Relaxed surfaces of Mn3Co4Al (I4/mmm)

Miller indices refer to the conventional cell with roughly a = 4.0 Å, c = 11.5 Å. A slab's termination, or an adsorbate's site, needn't be the most stable one. Unless it was free, the lattice is the bulk crystal's, which may come from another functional.

A (114) slab (5 Al, 20 Co and 15 Mn atoms, net moment 66.1 μB), relaxed in RPBE:
40
Lattice="5.7384 0 0 2.8692 8.1382 0 0 0 22.4749" pbc="T T F"
Al 2.869 2.07 7.144
Mn 5.738 6.116 7.138
Mn 2.869 6.192 7.139
Co 1.497 0.019 7.214
Co 4.242 0.019 7.214
Mn 5.738 2.05 7.187
Co 1.463 4.106 7.248
Co 4.276 4.106 7.248
Mn 2.869 0.041 9.216
Al 5.738 0.039 9.208
Mn 2.869 4.115 9.186
Mn 5.738 4.125 9.183
Co 4.302 6.126 9.186
Co 7.175 6.126 9.186
Co 1.442 2.1 9.251
Co 4.296 2.1 9.251
Mn 2.869 2.096 11.247
Mn 5.738 2.088 11.228
Co 4.302 4.099 11.204
Co 7.175 4.099 11.204
Mn 2.869 6.161 11.237
Al 5.738 6.161 11.237
Co 1.433 0.085 11.271
Co 4.306 0.085 11.271
Co 1.427 2.083 13.224
Co 4.311 2.083 13.224
Mn 2.869 0.058 13.292
Mn 5.738 0.068 13.288
Al 2.869 4.144 13.267
Mn 5.738 4.142 13.259
Co 4.302 6.195 13.288
Co 7.175 6.195 13.288
Co 1.407 0.077 15.227
Co 4.332 0.077 15.227
Mn 2.869 2.133 15.288
Al 5.738 2.113 15.331
Co 4.366 4.164 15.261
Co 7.111 4.164 15.261
Mn 2.869 6.13 15.336
Mn 5.738 6.205 15.337

A (114) slab with O added as an adsorbate (10 Al, 40 Co, 30 Mn and 1 O atoms, net moment 130.5 μB), relaxed in RPBE with the first 48 atoms held:
81
Lattice="2.8692 8.1382 0 -11.4768 0 0 0 0 22.4749" pbc="T T F"
Mn -5.738 2.05 5.937
Mn 0 2.05 5.937
Al -8.608 2.07 5.894
Al -2.869 2.07 5.894
Mn -5.738 6.116 5.888
Mn 0 6.116 5.888
Mn -8.608 6.192 5.889
Mn -2.869 6.192 5.889
Co -9.98 0.019 5.964
Co -7.235 0.019 5.964
Co -4.242 0.019 5.964
Co -1.497 0.019 5.964
Co -10.014 4.106 5.998
Co -7.201 4.106 5.998
Co -4.276 4.106 5.998
Co -1.463 4.106 5.998
Mn -8.608 4.115 7.936
Mn -5.738 4.125 7.933
Mn -2.869 4.115 7.936
Mn 0 4.125 7.933
Co -7.175 6.126 7.936
Co -4.302 6.126 7.936
Co -1.437 6.126 7.936
Co 1.437 6.126 7.936
Mn -8.608 0.041 7.966
Al -5.738 0.039 7.958
Mn -2.869 0.041 7.966
Al 0 0.039 7.958
Co -10.035 2.1 8.001
Co -7.18 2.1 8.001
Co -4.296 2.1 8.001
Co -1.442 2.1 8.001
Co -10.044 0.085 10.021
Co -7.171 0.085 10.021
Co -4.306 0.085 10.021
Co -1.433 0.085 10.021
Mn -8.608 2.096 9.997
Mn -5.738 2.088 9.978
Mn -2.869 2.096 9.997
Mn 0 2.088 9.978
Co -7.175 4.099 9.954
Co -4.302 4.099 9.954
Co -1.437 4.099 9.954
Co 1.437 4.099 9.954
Mn -8.608 6.161 9.987
Al -5.738 6.161 9.987
Mn -2.869 6.161 9.987
Al 0 6.161 9.987
Mn -8.613 0.055 12.036
Mn -5.736 0.066 12.031
Mn -2.87 0.054 12.04
Mn 0.002 0.065 12.038
Co -10.053 2.086 11.969
Co -7.169 2.081 11.972
Co -4.309 2.09 11.986
Co -1.426 2.079 11.973
Al -8.608 4.145 12.012
Mn -5.747 4.141 12.01
Al -2.867 4.141 12.02
Mn 0 4.143 12.006
Co -4.299 6.193 12.042
Co -1.446 6.196 12.048
Co 1.437 6.193 12.041
Co -7.166 6.194 12.052
Co -4.335 0.044 13.966
Co -10.063 0.052 13.974
Co -7.152 0.098 13.954
Co -1.404 0.077 13.974
Mn -8.619 2.122 14.027
Mn -2.869 2.118 14.029
Co -7.139 4.144 14.008
Co -4.354 4.131 14.013
Co -1.361 4.164 13.996
Co 1.373 4.155 14.006
Al -5.731 2.105 14.061
Al 0.005 2.103 14.08
Mn -8.603 6.129 14.086
Mn -2.853 6.138 14.123
Mn -5.737 6.204 14.129
Mn 0.001 6.203 14.09
O -4.3 5.607 15.18

A (114) slab (10 Al, 40 Co and 30 Mn atoms, net moment 132.1 μB), relaxed in RPBE with the first 48 atoms held:
80
Lattice="2.8692 8.1382 0 -11.4768 0 0 0 0 22.4749" pbc="T T F"
Mn -5.738 2.05 5.937
Mn 0 2.05 5.937
Al -8.608 2.07 5.894
Al -2.869 2.07 5.894
Mn -5.738 6.116 5.888
Mn 0 6.116 5.888
Mn -8.608 6.192 5.889
Mn -2.869 6.192 5.889
Co -9.98 0.019 5.964
Co -7.235 0.019 5.964
Co -4.242 0.019 5.964
Co -1.497 0.019 5.964
Co -10.014 4.106 5.998
Co -7.201 4.106 5.998
Co -4.276 4.106 5.998
Co -1.463 4.106 5.998
Mn -8.608 4.115 7.936
Mn -5.738 4.125 7.933
Mn -2.869 4.115 7.936
Mn 0 4.125 7.933
Co -7.175 6.126 7.936
Co -4.302 6.126 7.936
Co -1.437 6.126 7.936
Co 1.437 6.126 7.936
Mn -8.608 0.041 7.966
Al -5.738 0.039 7.958
Mn -2.869 0.041 7.966
Al 0 0.039 7.958
Co -10.035 2.1 8.001
Co -7.18 2.1 8.001
Co -4.296 2.1 8.001
Co -1.442 2.1 8.001
Co -10.044 0.085 10.021
Co -7.171 0.085 10.021
Co -4.306 0.085 10.021
Co -1.433 0.085 10.021
Mn -8.608 2.096 9.997
Mn -5.738 2.088 9.978
Mn -2.869 2.096 9.997
Mn 0 2.088 9.978
Co -7.175 4.099 9.954
Co -4.302 4.099 9.954
Co -1.437 4.099 9.954
Co 1.437 4.099 9.954
Mn -8.608 6.161 9.987
Al -5.738 6.161 9.987
Mn -2.869 6.161 9.987
Al 0 6.161 9.987
Mn -8.608 0.057 12.042
Mn -5.738 0.067 12.038
Mn -2.869 0.057 12.041
Mn 0.001 0.067 12.038
Co -10.05 2.082 11.974
Co -7.165 2.082 11.974
Co -4.311 2.083 11.974
Co -1.426 2.082 11.974
Al -8.607 4.143 12.017
Mn -5.739 4.141 12.01
Al -2.869 4.143 12.017
Mn 0 4.141 12.008
Co -7.174 6.194 12.038
Co -4.302 6.194 12.038
Co -1.436 6.194 12.038
Co 1.436 6.194 12.038
Co -10.069 0.075 13.977
Co -7.146 0.076 13.975
Co -4.33 0.075 13.976
Co -1.408 0.076 13.975
Mn -8.608 2.131 14.037
Mn -2.868 2.131 14.037
Co -7.113 4.16 14.012
Co -4.364 4.159 14.012
Co -1.372 4.161 14.011
Co 1.372 4.16 14.011
Al -5.738 2.11 14.082
Al 0 2.111 14.083
Mn -8.608 6.128 14.085
Mn -2.869 6.128 14.085
Mn -5.739 6.2 14.086
Mn 0 6.202 14.086
